Relaxed structures from a DFT study of P at the Σ5 (310)[001] symmetric tilt grain boundary in bcc Mo

They can include metastable forms and reference structures, such as a clean host or a free molecule. Learned potentials proposed many of the starting structures, and made any amorphous part.

A periodic cell (Mo130P), relaxed in r2SCAN with the first 15 atoms held:
131
Lattice="7.8769 4.9818 0 -7.8769 4.9818 0 0 0 26.3914" pbc="T T T"
Mo -4.726 4.444 0
Mo -1.575 4.444 0
Mo 1.575 4.444 0
Mo 4.726 4.444 0
Mo 0 9.426 0
Mo -1.998 1.502 1.194
Mo 1.153 1.502 1.194
Mo -3.573 6.484 1.194
Mo -0.422 6.484 1.194
Mo 2.728 6.484 1.194
Mo -1.153 1.502 25.198
Mo 1.998 1.502 25.198
Mo -2.728 6.484 25.198
Mo 0.422 6.484 25.198
Mo 3.573 6.484 25.198
Mo -3.454 3.497 2.101
Mo -0.304 3.497 2.101
Mo 2.846 3.498 2.1
Mo -1.879 8.48 2.1
Mo 1.272 8.479 2.1
Mo -0.318 0.487 3.097
Mo -5.044 5.468 3.096
Mo -1.892 5.468 3.097
Mo 1.258 5.468 3.097
Mo 4.408 5.469 3.097
Mo -1.877 2.497 4.098
Mo 1.275 2.498 4.096
Mo -3.45 7.48 4.095
Mo -0.299 7.479 4.099
Mo 2.85 7.48 4.099
Mo -6.594 4.48 5.076
Mo -3.442 4.482 5.08
Mo -0.293 4.483 5.08
Mo 2.859 4.484 5.078
Mo 6.01 4.483 5.08
Mo -0.286 1.493 6.066
Mo -5.012 6.471 6.059
Mo -1.86 6.473 6.067
Mo 1.288 6.474 6.07
Mo 4.439 6.476 6.067
Mo -5.007 3.492 7.075
Mo -1.854 3.494 7.073
Mo 1.295 3.491 7.068
Mo 4.451 3.492 7.06
Mo -0.279 8.471 7.074
Mo -6.571 5.474 8.048
Mo -3.42 5.478 8.059
Mo -0.274 5.483 8.067
Mo 2.882 5.492 8.062
Mo 6.039 5.488 8.065
Mo -3.413 2.487 9.047
Mo -0.265 2.487 9.04
Mo 2.901 2.484 9.006
Mo -1.829 7.461 9.039
Mo 1.311 7.466 9.052
Mo 1.311 4.504 10.018
Mo 4.498 4.526 9.999
Mo -4.982 4.477 10.056
Mo -1.839 4.484 10.061
Mo -0.268 9.461 10.057
Mo 1.344 1.442 10.937
Mo -3.376 6.438 11.021
Mo -1.81 1.49 11.081
Mo -0.255 6.455 11.076
Mo 2.889 6.484 11.065
Mo 2.984 3.574 11.804
Mo -3.477 3.456 11.976
Mo -0.273 3.492 11.969
Mo -1.911 8.449 11.973
Mo 1.222 8.45 11.981
Mo -0.052 0.508 13.225
P 1.577 2.32 13.196
Mo -4.668 5.492 13.168
Mo -1.58 5.508 13.197
Mo 1.579 5.473 13.195
Mo 4.738 5.507 13.192
Mo -2.812 3.466 14.421
Mo 3.425 3.492 14.425
Mo -1.247 8.438 14.417
Mo 1.933 8.446 14.413
Mo 0.172 3.574 14.59
Mo -2.914 6.471 15.311
Mo 0.265 6.484 15.327
Mo 3.409 6.456 15.317
Mo -1.347 1.457 15.37
Mo 1.809 1.441 15.455
Mo -4.457 4.481 16.335
Mo 4.991 4.485 16.331
Mo 0.257 9.46 16.335
Mo -1.346 4.529 16.392
Mo 1.841 4.506 16.375
Mo -1.31 7.47 17.344
Mo 1.843 7.468 17.341
Mo -2.894 2.48 17.353
Mo 0.254 2.485 17.386
Mo 3.42 2.488 17.353
Mo -6.03 5.475 18.346
Mo -2.886 5.489 18.329
Mo 0.271 5.493 18.332
Mo 3.427 5.484 18.327
Mo 6.573 5.481 18.335
Mo -4.448 3.49 19.318
Mo -1.301 3.493 19.332
Mo 1.855 3.491 19.325
Mo 5.005 3.494 19.32
Mo 0.28 8.474 19.316
Mo 0.284 1.49 20.333
Mo -4.441 6.475 20.326
Mo -1.289 6.476 20.325
Mo 1.862 6.474 20.323
Mo 5.009 6.474 20.325
Mo -6.005 4.48 21.317
Mo -2.856 4.483 21.313
Mo 0.296 4.483 21.314
Mo 3.447 4.483 21.313
Mo 6.597 4.481 21.313
Mo -1.275 2.498 22.298
Mo 1.876 2.498 22.297
Mo -2.849 7.479 22.295
Mo 0.301 7.48 22.293
Mo 3.45 7.479 22.293
Mo 0.319 0.487 23.297
Mo -4.408 5.47 23.295
Mo -1.258 5.469 23.295
Mo 1.893 5.47 23.295
Mo 5.043 5.468 23.294
Mo -2.847 3.497 24.294
Mo 0.304 3.499 24.294
Mo 3.454 3.496 24.294
Mo -1.272 8.479 24.293
Mo 1.879 8.479 24.295

A periodic cell (Mo129P), relaxed in r2SCAN with the first 15 atoms held:
130
Lattice="7.8769 4.9818 0 -7.8769 4.9818 0 0 0 26.3914" pbc="T T T"
Mo -4.726 4.444 0
Mo -1.575 4.444 0
Mo 1.575 4.444 0
Mo 4.726 4.444 0
Mo 0 9.426 0
Mo -1.998 1.502 1.194
Mo 1.153 1.502 1.194
Mo -3.573 6.484 1.194
Mo -0.422 6.484 1.194
Mo 2.728 6.484 1.194
Mo -1.153 1.502 25.198
Mo 1.998 1.502 25.198
Mo -2.728 6.484 25.198
Mo 0.422 6.484 25.198
Mo 3.573 6.484 25.198
Mo -3.464 3.503 2.119
Mo -0.314 3.504 2.119
Mo 2.837 3.504 2.119
Mo -1.889 8.485 2.119
Mo 1.263 8.486 2.117
Mo -0.329 0.494 3.116
Mo -5.054 5.477 3.113
Mo -1.905 5.478 3.119
Mo 1.245 5.476 3.114
Mo 4.397 5.475 3.117
Mo -1.893 2.507 4.122
Mo 1.259 2.508 4.122
Mo -3.467 7.488 4.128
Mo -0.319 7.488 4.123
Mo 2.834 7.489 4.124
Mo -6.616 4.493 5.108
Mo -3.464 4.496 5.112
Mo -0.313 4.498 5.114
Mo 2.841 4.494 5.114
Mo 5.988 4.493 5.109
Mo -0.311 1.505 6.099
Mo -5.034 6.486 6.103
Mo -1.887 6.491 6.122
Mo 1.262 6.484 6.098
Mo 4.412 6.486 6.104
Mo -5.032 3.504 7.117
Mo -1.885 3.506 7.113
Mo 1.268 3.506 7.117
Mo 4.417 3.506 7.116
Mo -0.308 8.485 7.104
Mo -6.593 5.501 8.089
Mo -3.456 5.495 8.115
Mo -0.303 5.497 8.114
Mo 2.844 5.495 8.111
Mo 5.994 5.501 8.103
Mo -3.448 2.491 9.092
Mo -0.299 2.503 9.08
Mo 2.86 2.497 9.102
Mo -1.876 7.481 9.117
Mo 1.28 7.471 9.08
Mo -5.024 4.517 10.094
Mo -1.89 4.503 10.11
Mo 1.267 4.516 10.093
Mo 4.432 4.496 10.13
Mo -0.291 9.508 10.05
Mo -1.855 1.488 11.119
Mo 1.293 1.501 11.081
Mo -3.4 6.528 11.147
Mo -0.305 6.502 11.115
Mo 2.853 6.471 11.114
P -1.795 8.571 11.826
Mo -3.559 3.481 11.994
Mo -0.379 3.483 11.985
Mo 2.705 3.481 12.028
Mo 1.181 8.501 11.98
Mo 0.017 0.542 13.199
Mo -1.581 5.428 13.215
Mo 4.75 5.356 13.175
Mo -4.71 5.518 13.194
Mo 1.552 5.508 13.212
Mo -1.258 8.385 14.232
Mo -2.762 3.422 14.382
Mo 0.384 3.439 14.398
Mo 3.488 3.437 14.416
Mo 1.984 8.423 14.371
Mo -1.297 1.429 15.29
Mo 1.846 1.439 15.299
Mo -2.885 6.419 15.29
Mo 0.263 6.444 15.277
Mo 3.441 6.423 15.264
Mo -4.43 4.456 16.294
Mo -1.275 4.457 16.3
Mo 1.873 4.47 16.299
Mo 5.035 4.451 16.281
Mo 0.281 9.428 16.258
Mo -2.856 2.444 17.297
Mo 0.294 2.446 17.302
Mo 3.449 2.452 17.311
Mo -1.277 7.441 17.268
Mo 1.867 7.439 17.295
Mo 6.602 5.447 18.274
Mo -6.001 5.454 18.282
Mo -2.848 5.452 18.285
Mo 0.3 5.457 18.284
Mo 3.454 5.457 18.277
Mo -4.421 3.467 19.276
Mo -1.272 3.464 19.28
Mo 1.881 3.47 19.28
Mo 5.035 3.464 19.274
Mo 0.305 8.45 19.267
Mo 0.308 1.47 20.288
Mo -4.419 6.451 20.29
Mo -1.268 6.455 20.279
Mo 1.883 6.453 20.287
Mo 5.034 6.451 20.287
Mo -5.988 4.466 21.281
Mo -2.837 4.465 21.283
Mo 0.313 4.467 21.283
Mo 3.463 4.466 21.279
Mo 6.614 4.464 21.28
Mo -1.258 2.483 22.269
Mo 1.892 2.484 22.267
Mo -2.834 7.465 22.267
Mo 0.318 7.466 22.264
Mo 3.467 7.465 22.267
Mo 0.328 0.478 23.276
Mo -4.398 5.46 23.277
Mo -1.247 5.462 23.274
Mo 1.903 5.461 23.276
Mo 5.054 5.461 23.276
Mo -2.837 3.495 24.276
Mo 0.314 3.494 24.276
Mo 3.465 3.494 24.274
Mo -1.261 8.476 24.275
Mo 1.889 8.475 24.275

A periodic cell (Mo130P), relaxed in r2SCAN with the first 15 atoms held:
131
Lattice="7.8769 4.9818 0 -7.8769 4.9818 0 0 0 26.3914" pbc="T T T"
Mo -4.726 4.444 0
Mo -1.575 4.444 0
Mo 1.575 4.444 0
Mo 4.726 4.444 0
Mo 0 9.426 0
Mo -1.998 1.502 1.194
Mo 1.153 1.502 1.194
Mo -3.573 6.484 1.194
Mo -0.422 6.484 1.194
Mo 2.728 6.484 1.194
Mo -1.153 1.502 25.198
Mo 1.998 1.502 25.198
Mo -2.728 6.484 25.198
Mo 0.422 6.484 25.198
Mo 3.573 6.484 25.198
Mo -3.491 3.48 2.103
Mo -0.339 3.48 2.098
Mo 2.813 3.481 2.1
Mo -1.914 8.462 2.104
Mo 1.236 8.462 2.1
Mo -0.367 0.459 3.095
Mo -5.093 5.442 3.092
Mo -1.943 5.442 3.092
Mo 1.208 5.442 3.098
Mo 4.36 5.438 3.094
Mo -1.949 2.458 4.099
Mo 1.202 2.456 4.1
Mo -3.523 7.441 4.102
Mo -0.375 7.44 4.104
Mo 2.776 7.439 4.099
Mo -6.685 4.431 5.077
Mo -3.534 4.433 5.079
Mo -0.383 4.431 5.07
Mo 2.77 4.433 5.077
Mo 5.92 4.436 5.085
Mo -0.398 1.432 6.073
Mo -5.122 6.412 6.066
Mo -1.968 6.417 6.062
Mo 1.181 6.417 6.078
Mo 4.331 6.411 6.07
Mo -5.138 3.414 7.068
Mo -1.992 3.419 7.071
Mo 1.165 3.427 7.064
Mo 4.323 3.422 7.082
Mo -0.406 8.4 7.082
Mo -6.735 5.403 8.046
Mo -3.573 5.396 8.048
Mo -0.42 5.387 8.034
Mo 2.742 5.399 8.055
Mo 5.888 5.398 8.082
Mo -0.442 2.418 9.032
Mo 2.733 2.415 9.022
Mo -2.012 7.385 9.042
Mo -3.568 2.377 9.053
Mo 1.139 7.382 9.065
Mo -5.212 4.345 9.986
Mo 1.165 4.396 10.034
Mo -2.047 4.372 10.057
Mo 4.316 4.385 10.086
Mo -0.438 9.352 10.096
Mo 1.11 1.499 10.915
Mo -0.458 6.274 10.937
Mo -3.618 6.321 11.006
Mo 2.777 6.335 11.008
Mo -1.969 1.406 11.059
Mo -3.747 3.387 12.044
Mo 2.684 3.401 12.038
Mo -0.503 3.481 12.025
Mo -2.13 8.322 12.071
P -5.649 4.968 12.341
Mo 0.816 7.93 12.28
Mo -0.12 0.577 13.11
Mo 4.753 5.532 13.204
Mo 1.698 5.546 13.256
Mo -1.303 5.645 13.294
Mo -3.939 5.958 13.586
Mo 0.482 3.514 14.407
Mo -2.629 3.555 14.397
Mo -5.768 3.65 14.439
Mo -1.114 8.568 14.432
Mo 3.6 3.594 14.456
Mo -1.168 1.572 15.321
Mo 0.445 6.584 15.335
Mo 3.558 6.592 15.316
Mo 2.018 1.603 15.37
Mo -2.616 6.623 15.544
Mo 0.435 9.582 16.317
Mo -4.266 4.597 16.358
Mo -1.12 4.56 16.351
Mo 1.986 4.603 16.354
Mo 5.147 4.613 16.374
Mo -2.734 2.58 17.349
Mo 0.419 2.562 17.349
Mo 2.003 7.567 17.335
Mo 3.558 2.582 17.378
Mo -1.131 7.568 17.383
Mo -5.891 5.561 18.337
Mo 0.421 5.559 18.333
Mo 3.56 5.567 18.323
Mo 6.711 5.563 18.329
Mo -2.731 5.552 18.375
Mo -4.321 3.557 19.32
Mo -1.171 3.555 19.323
Mo 1.972 3.559 19.326
Mo 5.128 3.565 19.341
Mo 0.41 8.546 19.319
Mo 0.388 1.549 20.329
Mo -4.34 6.529 20.331
Mo -1.185 6.531 20.337
Mo 1.964 6.531 20.324
Mo 5.116 6.534 20.323
Mo -5.922 4.528 21.316
Mo -2.771 4.524 21.325
Mo 0.381 4.53 21.315
Mo 3.528 4.531 21.314
Mo 6.679 4.53 21.315
Mo -1.206 2.534 22.294
Mo 1.943 2.535 22.296
Mo -2.782 7.516 22.299
Mo 0.37 7.518 22.294
Mo 3.521 7.517 22.294
Mo 0.362 0.514 23.294
Mo -4.364 5.496 23.295
Mo -1.213 5.495 23.299
Mo 1.937 5.495 23.294
Mo 5.089 5.496 23.292
Mo -2.82 3.509 24.295
Mo 0.331 3.511 24.292
Mo 3.482 3.512 24.291
Mo -1.243 8.494 24.29
Mo 1.906 8.493 24.291

A periodic cell (Mo129P), relaxed in r2SCAN with the first 15 atoms held:
130
Lattice="7.8769 4.9818 0 -7.8769 4.9818 0 0 0 26.3914" pbc="T T T"
Mo -4.726 4.444 0
Mo -1.575 4.444 0
Mo 1.575 4.444 0
Mo 4.726 4.444 0
Mo 0 9.426 0
Mo -1.998 1.502 1.194
Mo 1.153 1.502 1.194
Mo -3.573 6.484 1.194
Mo -0.422 6.484 1.194
Mo 2.728 6.484 1.194
Mo -1.153 1.502 25.198
Mo 1.998 1.502 25.198
Mo -2.728 6.484 25.198
Mo 0.422 6.484 25.198
Mo 3.573 6.484 25.198
Mo -3.481 3.496 2.115
Mo -0.331 3.496 2.119
Mo 2.818 3.496 2.117
Mo -1.907 8.478 2.115
Mo 1.244 8.479 2.117
Mo -0.355 0.483 3.113
Mo -5.081 5.466 3.114
Mo -1.931 5.466 3.114
Mo 1.22 5.466 3.114
Mo 4.37 5.466 3.114
Mo -1.931 2.49 4.12
Mo 1.219 2.491 4.121
Mo -3.507 7.472 4.123
Mo -0.356 7.473 4.122
Mo 2.794 7.472 4.121
Mo -6.664 4.476 5.106
Mo -3.512 4.474 5.104
Mo -0.36 4.475 5.111
Mo 2.788 4.475 5.107
Mo 5.939 4.474 5.104
Mo -0.372 1.482 6.102
Mo -5.1 6.467 6.102
Mo -1.946 6.463 6.1
Mo 1.203 6.463 6.1
Mo 4.354 6.462 6.099
Mo -5.109 3.477 7.103
Mo -1.956 3.478 7.109
Mo 1.191 3.484 7.112
Mo 4.347 3.48 7.112
Mo -0.382 8.459 7.112
Mo -6.689 5.47 8.104
Mo -3.54 5.467 8.088
Mo -0.384 5.475 8.117
Mo 2.765 5.462 8.105
Mo 5.92 5.465 8.099
Mo -3.542 2.463 9.072
Mo -0.383 2.474 9.097
Mo 2.764 2.471 9.098
Mo -1.96 7.447 9.095
Mo 1.184 7.455 9.081
Mo -5.139 4.472 10.081
Mo -2.013 4.471 10.073
Mo 1.152 4.491 10.124
Mo 4.331 4.48 10.095
Mo -0.402 9.451 10.097
Mo -1.934 1.478 11.086
Mo 1.19 1.484 11.08
Mo -3.555 6.447 11.056
Mo 2.774 6.45 11.079
Mo -0.429 6.423 11.164
Mo -3.661 3.427 12.016
Mo 2.666 3.478 12.014
Mo -2.059 8.436 12.023
Mo 1.095 8.436 12.005
Mo -0.583 3.56 12.06
Mo -4.795 5.492 13.134
Mo -0.005 0.543 13.177
Mo 1.634 5.526 13.241
Mo 4.718 5.535 13.199
P -1.064 5.542 13.514
Mo -2.584 3.617 14.293
Mo 0.49 3.449 14.408
Mo 3.633 3.445 14.37
Mo -1.089 8.48 14.372
Mo 2.05 8.458 14.381
Mo -2.717 6.443 15.218
Mo -1.224 1.493 15.289
Mo 1.952 1.476 15.305
Mo 3.527 6.479 15.304
Mo 0.401 6.469 15.381
Mo -4.305 4.504 16.267
Mo -1.146 4.478 16.331
Mo 1.993 4.479 16.321
Mo 5.121 4.483 16.286
Mo 0.393 9.472 16.302
Mo -2.766 2.488 17.281
Mo 0.392 2.469 17.314
Mo 3.54 2.484 17.307
Mo -1.198 7.469 17.308
Mo 1.977 7.475 17.323
Mo -5.915 5.479 18.286
Mo -2.767 5.489 18.279
Mo 0.395 5.481 18.315
Mo 3.544 5.483 18.291
Mo 6.684 5.481 18.289
Mo -4.343 3.496 19.279
Mo -1.197 3.491 19.281
Mo 1.955 3.488 19.291
Mo 5.104 3.491 19.281
Mo 0.381 8.477 19.286
Mo 0.37 1.492 20.294
Mo -4.354 6.474 20.293
Mo -1.206 6.474 20.293
Mo 1.948 6.475 20.298
Mo 5.098 6.475 20.287
Mo -5.936 4.483 21.286
Mo -2.786 4.483 21.281
Mo 0.363 4.482 21.292
Mo 3.516 4.484 21.286
Mo 6.666 4.482 21.287
Mo -1.218 2.497 22.272
Mo 1.934 2.496 22.272
Mo -2.793 7.478 22.272
Mo 0.357 7.48 22.272
Mo 3.511 7.481 22.271
Mo 0.355 0.488 23.279
Mo -4.372 5.471 23.278
Mo -1.222 5.471 23.279
Mo 1.93 5.47 23.282
Mo 5.081 5.471 23.277
Mo -2.82 3.499 24.276
Mo 0.329 3.498 24.279
Mo 3.481 3.499 24.276
Mo -1.245 8.481 24.278
Mo 1.907 8.48 24.276

A periodic cell (Mo130P), relaxed in r2SCAN with the first 15 atoms held:
131
Lattice="7.8769 4.9818 0 -7.8769 4.9818 0 0 0 26.3914" pbc="T T T"
Mo -4.726 4.444 0
Mo -1.575 4.444 0
Mo 1.575 4.444 0
Mo 4.726 4.444 0
Mo 0 9.426 0
Mo -1.998 1.502 1.194
Mo 1.153 1.502 1.194
Mo -3.573 6.484 1.194
Mo -0.422 6.484 1.194
Mo 2.728 6.484 1.194
Mo -1.153 1.502 25.198
Mo 1.998 1.502 25.198
Mo -2.728 6.484 25.198
Mo 0.422 6.484 25.198
Mo 3.573 6.484 25.198
Mo -3.468 3.489 2.102
Mo -0.319 3.489 2.103
Mo 2.83 3.486 2.1
Mo -1.894 8.467 2.098
Mo 1.258 8.468 2.098
Mo -0.337 0.471 3.09
Mo -1.912 5.45 3.096
Mo -5.064 5.453 3.097
Mo 1.239 5.45 3.097
Mo 4.389 5.453 3.092
Mo -1.903 2.476 4.1
Mo 1.247 2.475 4.103
Mo -3.48 7.454 4.095
Mo -0.327 7.454 4.098
Mo 2.823 7.456 4.098
Mo -6.627 4.45 5.069
Mo -3.475 4.455 5.083
Mo -0.323 4.457 5.089
Mo 2.824 4.453 5.077
Mo 5.976 4.452 5.072
Mo -0.322 1.46 6.062
Mo -5.052 6.439 6.08
Mo -1.902 6.436 6.07
Mo 1.247 6.434 6.076
Mo 4.398 6.44 6.061
Mo 4.4 3.441 7.045
Mo -5.053 3.449 7.069
Mo 1.25 3.448 7.084
Mo -1.899 3.458 7.082
Mo -0.327 8.417 7.066
Mo -6.625 5.418 8.028
Mo 5.986 5.44 8.014
Mo -3.47 5.442 8.068
Mo -0.313 5.423 8.103
Mo 2.808 5.439 8.054
Mo -0.343 2.447 9.042
Mo -3.475 2.454 9.028
Mo -1.888 7.39 9.047
Mo 2.818 2.429 9.063
Mo 1.252 7.407 9.05
Mo 4.425 4.425 9.882
Mo -5.036 4.422 10.049
Mo -0.346 9.36 10.021
Mo 1.263 4.385 10.143
Mo -1.922 4.465 10.077
Mo 1.165 1.294 10.9
Mo -1.889 1.407 10.974
Mo 2.859 6.47 11.013
Mo -3.478 6.443 11.063
Mo -0.277 6.383 11.088
Mo -3.553 3.417 12.017
Mo 1.161 8.431 12.006
Mo -1.92 8.451 11.961
Mo -0.606 3.402 12.082
P 3.558 4.367 12.082
Mo 1.99 2.737 12.65
Mo 0.051 0.572 13.222
Mo -1.552 5.589 13.243
Mo 1.59 5.563 13.206
Mo -4.649 5.471 13.268
Mo 4.994 5.832 13.377
Mo -1.162 8.529 14.414
Mo 1.962 8.488 14.425
Mo -2.769 3.582 14.454
Mo 0.319 3.584 14.495
Mo 3.575 3.579 14.454
Mo 0.314 6.538 15.336
Mo -2.846 6.554 15.335
Mo 1.888 1.53 15.37
Mo -1.236 1.57 15.382
Mo 3.478 6.552 15.382
Mo 1.914 4.555 16.342
Mo 5.069 4.564 16.349
Mo 0.334 9.533 16.342
Mo -4.403 4.563 16.362
Mo -1.25 4.573 16.377
Mo 3.482 2.545 17.343
Mo -2.823 2.546 17.367
Mo 0.332 2.543 17.364
Mo -1.247 7.53 17.351
Mo 1.902 7.518 17.351
Mo -5.97 5.528 18.339
Mo -2.822 5.536 18.329
Mo 0.329 5.538 18.34
Mo 3.482 5.53 18.341
Mo 6.634 5.536 18.337
Mo -4.399 3.535 19.326
Mo -1.246 3.538 19.334
Mo 1.907 3.535 19.317
Mo 5.058 3.535 19.321
Mo 0.331 8.518 19.322
Mo 0.327 1.529 20.332
Mo -4.399 6.512 20.325
Mo -1.246 6.513 20.326
Mo 1.902 6.51 20.327
Mo 5.052 6.511 20.328
Mo -5.972 4.513 21.316
Mo -2.821 4.516 21.313
Mo 0.33 4.513 21.317
Mo 3.482 4.513 21.317
Mo 6.631 4.512 21.314
Mo -1.246 2.522 22.298
Mo 1.905 2.523 22.295
Mo -2.821 7.505 22.295
Mo 0.33 7.504 22.294
Mo 3.48 7.505 22.296
Mo 0.337 0.505 23.297
Mo -4.39 5.487 23.296
Mo -1.238 5.487 23.294
Mo 1.911 5.487 23.295
Mo 5.062 5.487 23.295
Mo -2.837 3.507 24.292
Mo 0.314 3.507 24.292
Mo 3.465 3.507 24.293
Mo -1.262 8.489 24.292
Mo 1.89 8.489 24.294

A periodic cell (Mo129P), relaxed in r2SCAN with the first 15 atoms held:
130
Lattice="7.8769 4.9818 0 -7.8769 4.9818 0 0 0 26.3914" pbc="T T T"
Mo -4.726 4.444 0
Mo -1.575 4.444 0
Mo 1.575 4.444 0
Mo 4.726 4.444 0
Mo 0 9.426 0
Mo -1.998 1.502 1.194
Mo 1.153 1.502 1.194
Mo -3.573 6.484 1.194
Mo -0.422 6.484 1.194
Mo 2.728 6.484 1.194
Mo -1.153 1.502 25.198
Mo 1.998 1.502 25.198
Mo -2.728 6.484 25.198
Mo 0.422 6.484 25.198
Mo 3.573 6.484 25.198
Mo -3.474 3.496 2.117
Mo -0.324 3.496 2.114
Mo 2.828 3.496 2.116
Mo -1.899 8.478 2.116
Mo 1.253 8.479 2.112
Mo -0.342 0.483 3.115
Mo -5.069 5.466 3.116
Mo -1.92 5.467 3.118
Mo 1.232 5.466 3.114
Mo 4.383 5.465 3.115
Mo -1.911 2.494 4.123
Mo 1.241 2.491 4.122
Mo -3.489 7.474 4.121
Mo -0.34 7.473 4.126
Mo 2.813 7.477 4.124
Mo -6.639 4.474 5.103
Mo -3.488 4.48 5.117
Mo -0.341 4.474 5.105
Mo 2.81 4.477 5.106
Mo 5.965 4.474 5.106
Mo -0.343 1.478 6.106
Mo -5.071 6.466 6.094
Mo -1.916 6.465 6.102
Mo 1.231 6.463 6.104
Mo 4.385 6.464 6.101
Mo -5.074 3.479 7.112
Mo -1.917 3.475 7.108
Mo 1.226 3.481 7.099
Mo 4.383 3.48 7.105
Mo -0.345 8.455 7.111
Mo -6.648 5.457 8.097
Mo -3.493 5.463 8.109
Mo -0.342 5.46 8.108
Mo 2.81 5.473 8.101
Mo 5.964 5.463 8.104
Mo -3.489 2.457 9.095
Mo -0.346 2.465 9.087
Mo 2.795 2.478 9.064
Mo -1.923 7.442 9.094
Mo 1.23 7.446 9.083
Mo -5.067 4.476 10.089
Mo -1.93 4.47 10.092
Mo 1.233 4.482 10.085
Mo 4.367 4.486 10.087
Mo -0.356 9.44 10.109
P -3.582 6.475 10.908
Mo -1.874 1.435 11.098
Mo 1.28 1.463 11.081
Mo -0.314 6.422 11.1
Mo 2.828 6.457 11.1
Mo -0.398 3.45 11.998
Mo -3.532 3.451 12.004
Mo 2.724 3.455 11.993
Mo -2.119 8.295 12.016
Mo 1.135 8.439 12.016
Mo -4.62 5.624 13.143
Mo -0.001 0.521 13.178
Mo -1.474 5.455 13.246
Mo 1.615 5.491 13.212
Mo 4.751 5.484 13.182
Mo -2.707 3.459 14.392
Mo 0.446 3.459 14.391
Mo 3.564 3.488 14.403
Mo -1.148 8.456 14.359
Mo 2.038 8.508 14.359
Mo -1.234 1.472 15.309
Mo 1.93 1.484 15.281
Mo -2.809 6.474 15.27
Mo 0.341 6.474 15.296
Mo 3.486 6.476 15.28
Mo -4.368 4.502 16.288
Mo -1.221 4.494 16.303
Mo 1.926 4.499 16.308
Mo 5.082 4.495 16.301
Mo 0.363 9.479 16.287
Mo -2.805 2.484 17.305
Mo 0.345 2.485 17.309
Mo 3.497 2.487 17.303
Mo -1.227 7.468 17.298
Mo 1.923 7.473 17.294
Mo -5.955 5.485 18.283
Mo -2.805 5.484 18.283
Mo 0.347 5.485 18.288
Mo 3.496 5.486 18.288
Mo 6.648 5.481 18.29
Mo -4.383 3.495 19.279
Mo -1.232 3.492 19.284
Mo 1.919 3.492 19.285
Mo 5.07 3.492 19.282
Mo 0.344 8.475 19.278
Mo 0.341 1.491 20.291
Mo -4.385 6.475 20.293
Mo -1.235 6.475 20.289
Mo 1.916 6.476 20.289
Mo 5.067 6.475 20.292
Mo -5.96 4.483 21.284
Mo -2.81 4.484 21.284
Mo 0.341 4.483 21.286
Mo 3.491 4.485 21.285
Mo 6.642 4.483 21.285
Mo -1.237 2.498 22.271
Mo 1.913 2.498 22.271
Mo -2.814 7.48 22.271
Mo 0.337 7.48 22.269
Mo 3.489 7.481 22.27
Mo 0.341 0.488 23.278
Mo -4.384 5.471 23.278
Mo -1.234 5.471 23.276
Mo 1.916 5.472 23.276
Mo 5.067 5.471 23.278
Mo -2.829 3.499 24.277
Mo 0.322 3.499 24.277
Mo 3.472 3.499 24.276
Mo -1.254 8.481 24.276
Mo 1.898 8.48 24.276
